Relaxed crystal structures

SrGaSiH (P3m1), relaxed in PBE:
{"group": "P3m1", "cell": {"a": 4.191, "c": 4.993}, "sites": [["Sr", "1a", 0, 0, 0], ["Ga", "1b", "1/3", "2/3", 0.4502], ["Si", "1c", "2/3", "1/3", 0.5547], ["H", "1b", "1/3", "2/3", 0.0955]]}

Sr5Sb3H (P63/mcm), relaxed in PBE:
{"group": "P6_3/mcm", "cell": {"a": 9.526, "c": 7.316}, "sites": [["Sr", "4d", "1/3", "2/3", 0], ["Sr", "6g", 0.2447, 0, 0.25], ["Sb", "6g", 0.608, 0, 0.25], ["H", "2b", 0, 0, 0]]}

LiCa2MnH6 (Fm-3m), relaxed in PBE:
{"group": "Fm-3m", "cell": {"a": 7.15}, "sites": [["Ca", "8c", 0.25, 0.25, 0.25], ["Mn", "4a", 0, 0, 0], ["Li", "4b", 0.5, 0.5, 0.5], ["H", "24e", 0.2359, 0, 0]]}

Sr2CoH5 (P4/nmm), relaxed in PBE:
{"group": "P4/nmm", "origin": 2, "cell": {"a": 5.246, "c": 7.564}, "sites": [["Sr", "2a", 0.75, 0.25, 0], ["Sr", "2b", 0.75, 0.25, 0.5], ["Co", "2c", 0.25, 0.25, 0.2594], ["H", "2c", 0.25, 0.25, 0.4791], ["H", "8j", 0.4619, 0.4619, 0.2422]]}

Ba5Sb3H (P63/mcm), relaxed in PBE:
{"group": "P6_3/mcm", "cell": {"a": 10.034, "c": 7.751}, "sites": [["Ba", "4d", "1/3", "2/3", 0], ["Ba", "6g", 0.2459, 0, 0.25], ["Sb", "6g", 0.6061, 0, 0.25], ["H", "2b", 0, 0, 0]]}

Ca5Sb3H (P63/mcm), relaxed in PBE:
{"group": "P6_3/mcm", "cell": {"a": 9.019, "c": 6.859}, "sites": [["Ca", "4d", "1/3", "2/3", 0], ["Ca", "6g", 0.2425, 0, 0.25], ["Sb", "6g", 0.6088, 0, 0.25], ["H", "2b", 0, 0, 0]]}

BaZnSbH (P4/nmm), relaxed in PBE:
{"group": "P4/nmm", "origin": 2, "cell": {"a": 4.533, "c": 9.371}, "sites": [["Ba", "2c", 0.25, 0.25, 0.1498], ["Zn", "2b", 0.75, 0.25, 0.5], ["Sb", "2c", 0.25, 0.25, 0.6735], ["H", "2a", 0.75, 0.25, 0]]}

BaZnAsH (P4/nmm), relaxed in PBE:
{"group": "P4/nmm", "origin": 2, "cell": {"a": 4.268, "c": 9.471}, "sites": [["Ba", "2c", 0.25, 0.25, 0.1645], ["Zn", "2b", 0.75, 0.25, 0.5], ["As", "2c", 0.25, 0.25, 0.6591], ["H", "2a", 0.75, 0.25, 0]]}
